Relaxed crystal structures

Fe2(C2O4)(HPO4)2·4H2O (P21/c), relaxed in r2SCAN+U:
{"group": "P2_1/c", "cell": {"a": 8.239, "b": 6.621, "c": 12.245, "beta": 111.73}, "sites": [["Fe", "4e", 0.179, 0.1792, 0.4062], ["H", "4e", 0.1027, 0.5626, 0.3513], ["H", "4e", 0.1774, 0.537, 0.4924], ["H", "4e", 0.2543, 0.4935, 0.6815], ["H", "4e", 0.3421, 0.6956, 0.1899], ["H", "4e", 0.4242, 0.5244, 0.6605], ["C", "4e", 0.4583, 0.6018, 0.9744], ["P", "4e", 0.1872, 0.0747, 0.6762], ["O", "4e", 0.0491, 0.567, 0.1904], ["O", "4e", 0.1095, 0.0265, 0.9163], ["O", "4e", 0.1388, 0.1481, 0.5514], ["O", "4e", 0.2224, 0.2452, 0.2601], ["O", "4e", 0.2965, 0.6003, 0.9163], ["O", "4e", 0.3072, 0.9192, 0.1394], ["O", "4e", 0.3633, 0.55, 0.2153], ["O", "4e", 0.442, 0.249, 0.0049]]}

CaZnFe2Ti4O12 (Immm), relaxed in r2SCAN+U:
{"group": "Immm", "cell": {"a": 7.443, "b": 7.484, "c": 7.473}, "sites": [["Ca", "2a", 0, 0, 0], ["Zn", "2b", 0, 0.5, 0.5], ["Fe", "2c", 0.5, 0.5, 0], ["Fe", "2d", 0.5, 0, 0.5], ["Ti", "8k", 0.25, 0.25, 0.25], ["O", "8l", 0, 0.1848, 0.2953], ["O", "8m", 0.3023, 0, 0.1852], ["O", "8n", 0.1903, 0.3001, 0]]}

CaMgFe2Ti4O12 (Immm), relaxed in r2SCAN+U:
{"group": "Immm", "cell": {"a": 7.477, "b": 7.45, "c": 7.477}, "sites": [["Ca", "2a", 0, 0, 0], ["Mg", "2b", 0, 0.5, 0.5], ["Fe", "2c", 0.5, 0.5, 0], ["Fe", "2d", 0.5, 0, 0.5], ["Ti", "8k", 0.25, 0.25, 0.25], ["O", "8l", 0, 0.1895, 0.3001], ["O", "8m", 0.2991, 0, 0.1853], ["O", "8n", 0.1884, 0.299, 0]]}
